Relaxed surfaces of ScHg2Ag3 (P-62m)

Miller indices refer to the conventional cell with roughly a = 5.1 Å, c = 5.0 Å. A slab's termination, or an adsorbate's site, needn't be the most stable one. Unless it was free, the lattice is the bulk crystal's, which may come from another functional.

A (0001) slab (9 Ag, 6 Hg and 3 Sc atoms), relaxed in r2SCAN with the first 6 atoms held:
18
Lattice="5.1283 0 0 -2.5641 4.4412 0 0 0 27.4946" pbc="T T F"
Ag 3.465 0 12.488
Ag 0.832 1.441 12.488
Ag -1.732 3 12.488
Sc 0 0 15.007
Hg 2.564 1.48 15.007
Hg 0 2.961 15.007
Ag 3.458 0 7.44
Ag 0.835 1.446 7.44
Ag -1.729 2.995 7.44
Sc 0 0 9.872
Hg 2.564 1.48 9.994
Hg 0 2.961 9.994
Ag 3.453 0 17.547
Ag 0.837 1.451 17.547
Ag -1.727 2.991 17.547
Sc 0 0 20.017
Hg 2.564 1.48 20.146
Hg 0 2.961 20.146

A (10-10) slab (12 Ag, 8 Hg and 4 Sc atoms), relaxed in r2SCAN:
24
Lattice="5.0378 0 0 0 5.1283 0 0 0 31.1845" pbc="T T F"
Hg 0 2.906 7.148
Ag 2.519 4.292 7.59
Ag 2.519 1.667 8.887
Sc 0 0.016 8.963
Hg 0 2.545 10.355
Ag 2.519 4.257 10.418
Ag 2.519 1.681 11.927
Hg 0 5.096 11.884
Sc 0 2.523 13.386
Ag 2.519 4.163 13.374
Ag 2.519 1.671 14.818
Hg 0 5.082 14.845
Hg 0 2.518 16.34
Ag 2.519 4.235 16.366
Ag 2.519 1.599 17.81
Sc 0 5.087 17.798
Hg 0 2.532 19.3
Ag 2.519 4.245 19.257
Ag 2.519 1.693 20.767
Hg 0 5.109 20.83
Sc 0 2.58 22.221
Ag 2.519 4.231 22.297
Ag 2.519 1.728 23.594
Hg 0 0.342 24.036

A (11-20) slab (15 Ag, 10 Hg and 5 Sc atoms), relaxed in r2SCAN with the first 12 atoms held:
30
Lattice="5.0378 0 0 0 8.8824 0 0 0 26.057" pbc="T T F"
Ag 2.519 3 10.846
Ag 2.519 5.882 10.846
Ag 2.519 0 10.915
Sc 0 0 12.578
Hg 0 2.961 12.578
Hg 0 5.922 12.578
Ag 2.519 1.441 13.41
Ag 2.519 7.442 13.41
Ag 2.519 4.441 13.479
Hg 0 1.48 15.142
Sc 0 4.441 15.142
Hg 0 7.402 15.142
Hg 0 2.957 7.368
Hg 0 5.925 7.368
Sc 0 0 7.635
Ag 2.519 1.452 8.206
Ag 2.519 7.431 8.206
Ag 2.519 4.441 8.315
Sc 0 4.441 9.976
Hg 0 1.501 10.052
Hg 0 7.381 10.052
Ag 2.519 0 15.916
Ag 2.519 2.973 15.879
Ag 2.519 5.91 15.879
Sc 0 0 17.66
Hg 0 2.913 18.197
Hg 0 5.969 18.197
Ag 2.519 1.462 18.341
Ag 2.519 4.441 18.278
Ag 2.519 7.421 18.341

A (10-13) slab (42 Ag, 28 Hg and 14 Sc atoms), relaxed in r2SCAN:
84
Lattice="5.1283 0 0 0 28.4886 0 0 0 25.8952" pbc="T T F"
Sc 0 0.029 7.822
Ag 0.833 20.395 7.934
Ag 3.393 6.014 7.952
Hg 5.046 12.885 8.017
Hg 2.565 27.266 8.02
Hg 2.513 11.448 8.31
Ag 0.897 4.775 8.405
Ag 3.472 19.134 8.389
Hg 0.008 25.753 8.448
Ag 3.423 3.391 8.792
Ag 0.852 17.786 8.845
Sc 5.126 10.042 8.94
Sc 2.576 24.427 9.067
Hg 2.555 8.557 9.202
Ag 3.397 16.381 9.221
Hg 0.012 22.958 9.284
Ag 0.852 2.177 9.475
Ag 0.856 15.078 9.685
Hg 0.03 7.259 9.932
Hg 2.608 21.629 9.922
Ag 3.428 0.845 9.973
Ag 3.349 13.741 10.202
Ag 0.839 27.982 10.529
Sc 2.566 5.855 10.624
Sc 0.01 20.218 10.588
Ag 0.871 12.26 10.773
Ag 3.417 26.552 10.959
Ag 3.474 10.917 11.221
Hg 2.562 18.874 11.182
Hg 5.113 4.546 11.268
Ag 0.919 25.198 11.393
Ag 0.862 9.553 11.717
Hg 5.112 17.46 11.67
Hg 2.557 3.168 11.816
Ag 3.426 23.846 11.84
Sc 2.547 16.053 12.036
Sc 5.113 1.788 12.333
Ag 3.394 8.138 12.309
Ag 0.852 22.406 12.365
Hg 5.11 14.653 12.537
Hg 2.559 0.388 12.837
Ag 0.896 6.827 12.948
Ag 3.475 21.071 12.948
Hg 2.559 13.265 13.058
Hg 5.11 27.49 13.359
Ag 0.852 19.737 13.531
Ag 3.394 5.516 13.587
Sc 5.113 11.866 13.562
Sc 2.547 26.09 13.859
Hg 2.557 10.485 14.079
Ag 3.426 18.296 14.055
Ag 0.862 4.1 14.178
Hg 5.112 24.682 14.225
Ag 0.919 16.944 14.502
Hg 5.113 9.108 14.627
Ag 3.474 2.736 14.674
Hg 2.562 23.268 14.713
Ag 3.417 15.591 14.936
Ag 0.871 1.394 15.122
Sc 2.566 7.799 15.272
Sc 0.01 21.924 15.307
Ag 0.839 14.16 15.366
Ag 3.349 28.401 15.693
Ag 3.428 12.809 15.923
Hg 0.03 6.395 15.963
Hg 2.608 20.513 15.973
Ag 0.856 27.064 16.21
Ag 0.852 11.476 16.42
Hg 0.012 19.184 16.611
Hg 2.555 5.096 16.693
Ag 3.397 25.761 16.675
Sc 2.576 17.716 16.828
Sc 5.126 3.612 16.955
Ag 3.423 10.263 17.103
Ag 0.852 24.356 17.051
Hg 0.008 16.389 17.447
Ag 0.897 8.879 17.49
Ag 3.472 23.008 17.506
Hg 2.513 2.206 17.585
Hg 5.046 0.769 17.879
Ag 3.393 7.639 17.943
Hg 2.565 14.876 17.875
Ag 0.833 21.747 17.961
Sc 0 13.625 18.073
